Relaxed structures: P4/mmm TiAl(101) on P42/mnm SnO2(101)

2 cells of TiAl(101) on 1 of SnO2(101), with [10-1] along [010]; the film is strained by +2.1% and −3.7% in the plane and +0.1% along its normal. The learned potential PET-MAD placed the film on the substrate, for up to three pairs of terminations. DFT then relaxed up to 6 Å on each side of the interface, with the rest of the substrate held and the rest of the film rigid, and the same atoms of each slab alone.

The strained slab of P4/mmm TiAl(101) alone (10 Al and 10 Ti atoms), relaxed in r2SCAN+rVV10:
20
Lattice="4.7519 0 0 0 5.7317 0 0 0 23.04" pbc="T T F"
Al 1.005 0.384 6.836
Al 1.005 3.25 6.836
Ti 3.392 1.817 6.971
Ti 3.392 4.683 6.971
Al 4.199 0.384 9.207
Ti 1.818 1.818 9.213
Al 4.199 3.25 9.207
Ti 1.818 4.684 9.213
Al 2.61 0.386 11.523
Ti 0.235 1.817 11.521
Al 2.61 3.252 11.523
Ti 0.235 4.683 11.521
Al 1.023 0.385 13.835
Ti 3.398 1.816 13.816
Al 1.023 3.251 13.835
Ti 3.398 4.682 13.816
Ti 1.8 1.815 16.09
Ti 1.8 4.681 16.09
Al 4.195 0.381 16.221
Al 4.195 3.247 16.221
